Relaxed structures: I41md NbP(103) on Pnnm PtGe2(110)

3 cells of NbP(103) on 3 of PtGe2(110), with [33-1] along [001]; the film is strained by +3.2% and −4.6% in the plane and +0.2% along its normal. The learned potential PET-MAD placed the film on the substrate, for up to three pairs of terminations. DFT then relaxed up to 6 Å on each side of the interface, with the rest of the substrate held and the rest of the film rigid, and the same atoms of each slab alone.

The interface (36 Ge, 30 Nb, 30 P and 18 Pt atoms), relaxed in r2SCAN+rVV10:
114
Lattice="-8.8156 0 0 -2.9385 -8.4735 0 0 0 38.4" pbc="T T F"
Ge -8.814 -3.143 7.39
Ge -5.875 -3.143 7.39
Ge -2.937 -3.143 7.39
Ge -10.284 -7.282 8.131
Ge -7.345 -7.282 8.131
Ge -4.407 -7.282 8.131
Pt -10.283 -4.918 8.811
Pt -7.345 -4.918 8.811
Pt -4.406 -4.918 8.811
Pt -8.817 -0.744 8.811
Pt -5.878 -0.744 8.811
Pt -2.939 -0.744 8.811
Ge -7.347 -2.563 9.762
Ge -4.409 -2.563 9.762
Ge -1.47 -2.563 9.762
Ge -8.815 -5.615 10.733
Ge -5.877 -5.615 10.733
Ge -2.938 -5.615 10.733
Ge -8.814 -8.073 11.058
Ge -5.876 -8.073 11.058
Ge -2.937 -8.073 11.058
Ge -7.346 -2.677 12.229
Ge -4.407 -2.677 12.229
Ge -1.469 -2.677 12.229
Pt -8.816 -4.56 13.015
Pt -5.877 -4.56 13.015
Pt -2.938 -4.56 13.015
Pt -7.346 -0.323 13.015
Pt -4.408 -0.323 13.015
Pt -1.469 -0.323 13.015
Ge -4.391 -6.454 13.833
Ge -7.352 -6.448 13.8
Ge -10.279 -6.443 13.882
Ge -2.926 -1.009 14.948
Ge -8.837 -1.025 14.97
Ge -5.877 -0.92 15.017
Ge -5.87 -3.441 15.249
Ge -8.975 -3.509 15.278
Ge -2.863 -3.506 15.307
Ge -7.248 -6.567 16.247
Ge -4.337 -6.484 16.29
Ge -10.387 -6.599 16.365
Pt -7.416 -4.147 17.025
Pt -4.397 -4.172 17.134
Pt -5.758 -8.358 17.161
Pt -8.783 -8.303 17.332
Pt -0.04 -0.005 17.271
Pt -1.564 -4.343 17.453
Ge -4.295 -1.797 17.83
Ge -7.363 -1.796 18.203
Ge -1.455 -1.918 18.274
Ge -8.547 -5.736 18.553
Ge -6.121 -4.041 19.026
Ge -4.831 -7.272 19.203
P -2.071 -5.203 19.721
P -8.948 -8.087 19.828
P -4.01 -2.36 20.083
Nb -11.281 -7.603 20.579
P -1.448 -0.669 20.637
P -6.42 -6.201 20.702
Nb -4.359 -4.816 20.662
P -8.344 -3.444 20.689
Nb -6.361 -1.982 20.717
Nb -8.784 -5.853 21.22
Nb -1.895 -3.044 21.227
Nb -3.875 -0.164 21.297
P -3.647 -6.413 22.478
P -5.622 -3.591 22.528
P -7.613 -0.721 22.475
P -8.06 -7.443 23.108
Nb -6.044 -5.997 23.138
P -10.013 -4.635 23.1
Nb -8.027 -3.16 23.135
P -3.142 -1.812 23.12
Nb -1.165 -0.337 23.124
Nb -10.44 -7.041 23.796
Nb -3.573 -4.223 23.797
Nb -5.542 -1.385 23.793
P -5.39 -7.631 24.982
P -7.353 -4.808 24.98
P -9.314 -1.977 24.98
Nb -7.777 -7.217 25.634
P -2.913 -5.856 25.641
Nb -9.736 -4.393 25.634
P -4.872 -3.032 25.641
Nb -2.88 -1.568 25.634
P -6.831 -0.207 25.641
Nb -3.336 -8.27 26.289
Nb -5.295 -5.446 26.289
Nb -7.254 -2.621 26.289
P -9.041 -6.007 27.497
P -2.185 -3.183 27.497
P -4.144 -0.358 27.497
Nb -9.49 -8.438 28.139
P -4.648 -7.1 28.125
Nb -2.634 -5.614 28.139
P -6.607 -4.275 28.125
Nb -4.593 -2.789 28.139
P -8.566 -1.451 28.125
Nb -7.031 -6.689 28.904
Nb -8.99 -3.864 28.904
Nb -2.134 -1.04 28.904
P -10.816 -7.269 29.994
P -3.96 -4.444 29.994
P -5.919 -1.62 29.994
Nb -4.32 -6.804 30.491
Nb -6.279 -3.979 30.491
Nb -8.238 -1.155 30.491
P -6.217 -8.237 30.941
P -8.176 -5.412 30.941
P -1.319 -2.588 30.941
Nb -8.688 -7.869 31.03
Nb -1.832 -5.045 31.03
Nb -3.791 -2.22 31.03

The strained slab of I41md NbP(103) alone (30 Nb and 30 P atoms), relaxed in r2SCAN+rVV10:
60
Lattice="-8.8156 0 0 -2.9385 -8.4735 0 0 0 24" pbc="T T F"
P -8.966 -8.092 6.448
P -2.11 -5.268 6.448
P -4.069 -2.443 6.448
P -6.341 -6.258 7.047
P -8.3 -3.433 7.047
P -1.443 -0.609 7.047
Nb -11.248 -7.595 7.236
Nb -4.392 -4.77 7.236
Nb -6.351 -1.945 7.236
Nb -8.752 -5.845 7.706
Nb -1.895 -3.02 7.706
Nb -3.854 -0.196 7.706
P -3.716 -6.415 9.013
P -5.676 -3.591 9.013
P -7.635 -0.766 9.013
P -8.073 -7.472 9.568
Nb -6.11 -6.009 9.595
P -10.032 -4.648 9.568
Nb -8.069 -3.185 9.595
P -3.176 -1.823 9.568
Nb -1.212 -0.36 9.595
Nb -10.459 -7.049 10.256
Nb -3.602 -4.225 10.256
Nb -5.561 -1.4 10.256
P -5.434 -7.646 11.449
P -7.393 -4.822 11.449
P -9.352 -1.997 11.449
Nb -7.811 -7.228 12.097
P -2.946 -5.867 12.104
Nb -9.77 -4.404 12.097
P -4.905 -3.043 12.104
Nb -2.913 -1.579 12.097
P -6.864 -0.218 12.104
Nb -3.37 -8.282 12.752
Nb -5.329 -5.457 12.752
Nb -7.288 -2.633 12.752
P -9.075 -6.019 13.96
P -2.218 -3.194 13.96
P -4.177 -0.37 13.96
Nb -9.524 -8.45 14.601
P -4.682 -7.111 14.588
Nb -2.667 -5.625 14.601
P -6.641 -4.286 14.588
Nb -4.626 -2.801 14.601
P -8.6 -1.462 14.588
Nb -7.065 -6.7 15.367
Nb -9.024 -3.876 15.367
Nb -2.167 -1.051 15.367
P -10.85 -7.28 16.457
P -3.993 -4.455 16.457
P -5.953 -1.631 16.457
Nb -4.353 -6.815 16.954
Nb -6.312 -3.991 16.954
Nb -8.271 -1.166 16.954
P -6.25 -8.248 17.404
P -8.209 -5.424 17.404
P -1.353 -2.599 17.404
Nb -8.722 -7.881 17.493
Nb -1.865 -5.056 17.493
Nb -3.824 -2.232 17.493
